Relaxed surfaces of TiGa2 (I41/amd)

Miller indices refer to the conventional cell with roughly a = 3.9 Å, c = 24.3 Å. A slab's termination, or an adsorbate's site, needn't be the most stable one. Unless it was free, the lattice is the bulk crystal's, which may come from another functional.

A (001) slab (8 Ga and 4 Ti atoms), relaxed in RPBE:
12
Lattice="3.9761 0 0 0 3.9761 0 0 0 25.2549" pbc="T T F"
Ga 0 0.994 7.266
Ti 1.988 2.982 7.704
Ga 1.988 0.994 9.515
Ga 0 2.982 9.528
Ti 1.988 2.982 11.443
Ga 0 0.994 11.708
Ga 0 2.982 13.547
Ti 1.988 0.994 13.812
Ga 0 0.994 15.727
Ga 1.988 2.982 15.74
Ti 1.988 0.994 17.551
Ga 0 2.982 17.989

A (001) slab with CO added as an adsorbate (1 C, 16 Ga, 1 O and 8 Ti atoms), relaxed in RPBE with the first 16 atoms held:
26
Lattice="3.9761 3.9761 0 -3.9761 3.9761 0 0 0 25.2549" pbc="T T F"
Ga 0 0.994 6.016
Ga 0 4.97 6.016
Ti -1.988 2.982 6.454
Ti 1.988 2.982 6.454
Ga 0 2.982 8.278
Ga -1.988 4.97 8.265
Ga 1.988 4.97 8.265
Ga 0 6.958 8.278
Ti -1.988 2.982 10.193
Ti 1.988 2.982 10.193
Ga 0 0.994 10.458
Ga 0 4.97 10.458
Ga 0 2.982 12.297
Ga 0 6.958 12.297
Ti -1.988 4.97 12.562
Ti 1.988 4.97 12.562
Ga 0.002 0.994 14.481
Ga -1.988 2.988 14.498
Ga 1.988 2.976 14.498
Ga -0.002 4.97 14.481
Ti 1.988 4.97 16.287
Ti -1.988 4.971 16.381
Ga -0.001 2.983 16.755
Ga 0 6.958 16.755
C -1.985 4.973 18.479
O -1.982 4.973 19.64

A (001) slab with CO added as an adsorbate (1 C, 16 Ga, 1 O and 8 Ti atoms), relaxed in RPBE with the first 16 atoms held:
26
Lattice="3.9761 3.9761 0 -3.9761 3.9761 0 0 0 25.2549" pbc="T T F"
Ga 0 0.994 6.016
Ga 0 4.97 6.016
Ti -1.988 2.982 6.454
Ti 1.988 2.982 6.454
Ga 0 2.982 8.278
Ga -1.988 4.97 8.265
Ga 1.988 4.97 8.265
Ga 0 6.958 8.278
Ti -1.988 2.982 10.193
Ti 1.988 2.982 10.193
Ga 0 0.994 10.458
Ga 0 4.97 10.458
Ga 0 2.982 12.297
Ga 0 6.958 12.297
Ti -1.988 4.97 12.562
Ti 1.988 4.97 12.562
Ga 0.022 0.994 14.389
Ga -1.963 2.973 14.535
Ga 2.013 2.991 14.535
Ga 0.005 4.97 14.465
Ti -2.146 4.97 16.418
Ti 2.29 4.97 16.459
Ga -0.002 3.227 16.746
Ga -0.003 6.712 16.746
C -0.12 0.993 17.747
O 0.964 0.993 18.392
